Relaxed surfaces of Li2TeO4 (P21/c)

Miller indices refer to the conventional cell with roughly a = 5.8 Å, b = 5.2 Å, c = 5.3 Å, beta = 116.8°. A slab's termination, or an adsorbate's site, needn't be the most stable one. Unless it was free, the lattice is the bulk crystal's, which may come from another functional.

A (100) slab (8 Li, 16 O and 4 Te atoms), relaxed in r2SCAN+rVV10:
28
Lattice="5.2295 0 0 0 5.3214 0 0 0 25.0059" pbc="T T F"
Li 2.954 1.979 7.941
Li 4.89 4.64 7.941
O 3.17 0.058 8.117
O 4.674 2.719 8.117
O 1.621 1.672 9.399
O 0.994 4.333 9.399
Te 2.607 0.012 9.886
Te 0.008 2.672 9.886
O 4.224 1.094 10.39
O 3.621 3.755 10.39
O 2.222 0.155 11.703
O 0.393 2.816 11.703
Li 3.886 1.259 12.323
Li 3.958 3.92 12.323
Li 1.343 1.524 12.683
Li 1.271 4.184 12.683
O 3.008 2.628 13.303
O 4.836 5.288 13.303
O 1.006 1.689 14.616
O 1.609 4.349 14.616
Te 5.222 0.11 15.12
Te 2.622 2.771 15.12
O 3.609 1.111 15.607
O 4.236 3.771 15.607
O 0.555 0.064 16.889
O 2.06 2.725 16.889
Li 2.276 0.803 17.065
Li 0.339 3.464 17.065

A (011) slab (12 Li, 24 O and 6 Te atoms), relaxed in r2SCAN+rVV10:
42
Lattice="5.806 0 0 2.4013 7.0638 0 0 0 24.5146" pbc="T T F"
O 4.512 0.822 7.138
Li 2.794 7.039 7.386
O 1.814 1.09 7.916
Li 1.88 3.031 7.87
O 3.099 5.083 8.097
O 5.724 5.763 8.443
Te 3.496 0.718 8.649
Te 4.58 4.295 8.885
O 3.481 2.731 8.999
O 6.148 3.308 8.961
Li 7.472 5.438 9.387
Li 0.707 1.415 9.601
O 4.996 0.296 9.695
O 2.364 0.6 10.356
O 4.66 4.65 10.741
Li 6.338 3.608 11.138
O 1.906 4.859 11.211
Li 7.616 7.023 11.503
O 6.416 1.872 11.775
O 3.34 2.626 12.03
Te 2.204 1.019 12.257
Te 3.405 4.55 12.257
O 3.469 6.475 12.484
O 3.798 0.165 12.739
Li 5 2.078 13.011
O 4.903 4.242 13.304
Li 6.277 5.493 13.377
O 2.149 4.451 13.773
O 2.044 1.438 14.158
O 5.218 1.741 14.819
Li 3.701 0.622 14.914
Li 5.144 3.663 15.128
O 3.328 6.37 15.516
Te 2.229 4.806 15.63
O 6.468 5.793 15.554
Te 0.912 1.319 15.866
O 6.891 3.338 16.071
O 3.71 4.018 16.418
O 2.594 0.947 16.599
Li 4.929 6.07 16.644
Li 4.015 2.062 17.128
O 5.702 1.216 17.377

A (11-1) slab (12 Li, 24 O and 6 Te atoms), relaxed in r2SCAN+rVV10:
42
Lattice="5.8431 0 0 -2.4601 7.0436 0 0 0 24.5115" pbc="T T F"
O 3.803 2.846 7.132
Li 1.936 2.715 7.605
Li 0.25 5.821 7.63
O 0.447 3.887 7.964
O 1.546 0.869 8.201
O -1.591 5.46 8.215
Te 4.586 3.496 8.646
O 1.736 6.356 8.734
Te 0.053 0.026 8.869
O 5.031 1.669 9.362
Li 3.091 1.105 9.467
Li 1.452 4.47 9.547
O 2.966 3.277 9.583
O -0.363 4.216 10.377
O -2.185 6.647 10.695
O 2.862 0.575 11.369
Li 2.709 2.999 11.375
Li 1.86 6.427 11.546
O 0.875 2.177 11.714
O 1.673 4.646 11.911
Te 1.23 0.361 12.256
Te 0 3.883 12.256
O 4.17 3.119 12.601
O -0.875 5.589 12.798
Li 3.983 1.338 12.965
O 5.441 0.147 13.142
Li 3.134 4.766 13.137
O 2.185 1.119 13.816
O 0.363 3.549 14.134
O 2.877 4.488 14.929
Li 4.391 3.295 14.964
Li 2.752 6.66 15.044
O 0.812 6.096 15.149
Te 2.407 0.696 15.643
O 4.107 1.409 15.777
Te 1.257 4.269 15.866
O 1.591 2.305 16.297
O -1.546 6.897 16.311
O -0.447 3.878 16.547
Li -0.25 1.944 16.882
Li 3.907 5.05 16.906
O 2.04 4.919 17.38

A (12-2) slab (24 Li, 48 O and 12 Te atoms), relaxed in r2SCAN+rVV10:
84
Lattice="7.4608 0 0 0.058 10.3626 0 0 0 24.4156" pbc="T T F"
O 3.499 1.621 6.898
O 7.145 8.673 6.962
O 1.917 9.795 7.231
Li 1.995 2.893 7.254
Li 1.66 7.735 7.282
Li 5.22 2.612 7.369
O 2.141 4.788 7.425
O 5.313 5.476 7.407
Li 5.653 7.386 7.385
O 0.35 1.729 7.515
O 4.095 8.559 7.624
Te 0.06 10.302 7.708
Te 3.735 10.35 7.716
O 5.59 0.508 7.79
O 7.393 4.706 9.054
O 1.636 7.01 9.054
Li 7.45 2.769 9.239
O 5.244 3.274 9.153
Te 1.837 5.113 9.198
Te 5.51 5.166 9.197
Li 3.656 7.511 9.35
O 3.301 0.496 9.459
O 0.338 9.773 9.469
O 5.794 7.011 9.553
Li 3.625 2.482 9.715
O 1.971 3.28 9.66
Li 7.486 7.779 9.654
O 3.67 5.551 9.782
O 7.169 1.726 10.899
O 5.543 9.883 10.929
O 3.397 8.527 11.03
Li 5.603 2.747 11.084
O 5.857 4.698 11.217
O 1.397 5.603 11.176
Li 1.813 7.523 11.247
Li 5.449 7.896 11.181
Li 1.579 2.372 11.264
Te 3.701 10.324 11.433
Te 7.395 10.308 11.411
O 3.97 1.79 11.536
O 0.164 8.465 11.588
O 1.767 0.41 11.665
O 3.565 4.679 12.751
O 5.226 6.987 12.828
O 1.362 3.299 12.879
Te 1.689 5.128 12.983
Te 5.456 5.144 13.004
O 6.936 0.391 13.199
Li 3.754 2.717 13.152
Li 7.402 7.556 13.235
Li 3.577 7.928 13.169
O 3.993 9.848 13.24
Li 7.19 2.342 13.332
O 1.994 6.925 13.385
O 5.624 3.363 13.516
O 7.308 5.568 13.487
O 1.72 9.9 14.633
Li 1.707 2.607 14.701
O 3.361 1.809 14.755
Li 5.365 7.672 14.761
O 5.053 5.678 14.947
O 7.057 8.44 14.862
O 2.031 4.593 14.956
Li 1.735 7.941 15.066
Li 5.343 2.32 15.177
Te 3.553 10.338 15.218
Te 7.341 10.285 15.219
O 0.088 1.815 15.263
O 5.4 0.383 15.361
O 3.755 8.441 15.361
O 7.203 4.581 16.626
Te 1.655 5.102 16.7
Te 5.33 5.15 16.707
O 1.295 6.893 16.791
O 4.982 3.36 16.901
O 3.192 0.301 16.99
Li 0.113 2.476 17.047
Li 7.198 8.066 17.03
O 0.077 9.975 17.009
Li 3.73 7.717 17.134
Li 3.337 2.195 17.162
O 3.473 5.657 17.184
O 1.833 3.468 17.517
O 5.706 6.778 17.454

A (010) slab (8 Li, 16 O and 4 Te atoms), relaxed in r2SCAN+rVV10:
28
Lattice="5.3214 0 0 -2.62 5.1812 0 0 0 24.7174" pbc="T T F"
O 4.151 0.331 7.065
Li 4.04 2.224 7.287
O 2.813 3.344 8.158
Te 2.564 5.159 8.526
O 0.016 1.816 8.828
O -0.995 4.901 9.389
Li 1.535 2.645 9.451
Li -1.23 2.855 9.792
O 1.555 4.667 10.071
O 2.704 1.874 10.73
Te 2.561 0.053 11.075
O -0.225 3.43 11.437
O 0.924 0.494 12.029
Li 1.154 2.471 12.275
Li 3.815 2.471 12.442
O 3.584 0.494 12.689
O 2.435 3.43 13.28
Te 5.222 0.053 13.642
O 0.043 1.874 13.987
O -1.105 4.667 14.646
Li 1.431 2.855 14.925
Li -1.126 2.645 15.267
O 1.666 4.901 15.328
O 2.677 1.816 15.89
Te -0.096 5.159 16.191
O 0.153 3.344 16.559
Li 1.379 2.224 17.43
O 1.49 0.331 17.653

A (100) slab (12 Li, 24 O and 6 Te atoms), relaxed in r2SCAN+rVV10 with the first 22 atoms held:
42
Lattice="5.2295 0 0 0 5.3214 0 0 0 30.1872" pbc="T T F"
O 2.309 0.111 11.752
O 0.306 2.772 11.752
Li 3.923 1.329 12.311
Li 3.921 3.99 12.311
Li 1.307 1.453 12.695
Li 1.308 4.114 12.695
O 4.923 0.011 13.254
O 2.921 2.672 13.254
O 1.01 1.699 14.687
O 1.605 4.359 14.687
Te 0 0.081 15.094
Te 2.615 2.742 15.094
O 3.625 1.125 15.5
O 4.22 3.785 15.5
O 0.306 0.152 16.933
O 2.309 2.812 16.933
Li 3.921 1.37 17.492
Li 3.923 4.031 17.492
Li 1.308 1.494 17.876
Li 1.307 4.155 17.876
O 2.921 0.052 18.435
O 4.923 2.712 18.435
Li 2.966 1.965 7.975
Li 4.878 4.625 7.975
O 3.14 0.033 8.131
O 4.705 2.694 8.131
O 1.636 1.662 9.466
O 0.979 4.323 9.466
Te 0.003 2.648 9.913
Te 2.611 5.309 9.913
O 4.241 1.05 10.374
O 3.603 3.71 10.374
O 1.626 1.774 19.813
O 0.988 4.434 19.813
Te 2.618 0.175 20.274
Te 5.226 2.836 20.274
O 4.25 1.161 20.721
O 3.594 3.822 20.721
O 2.09 0.13 22.056
O 0.525 2.791 22.056
Li 0.351 0.859 22.213
Li 2.263 3.519 22.213
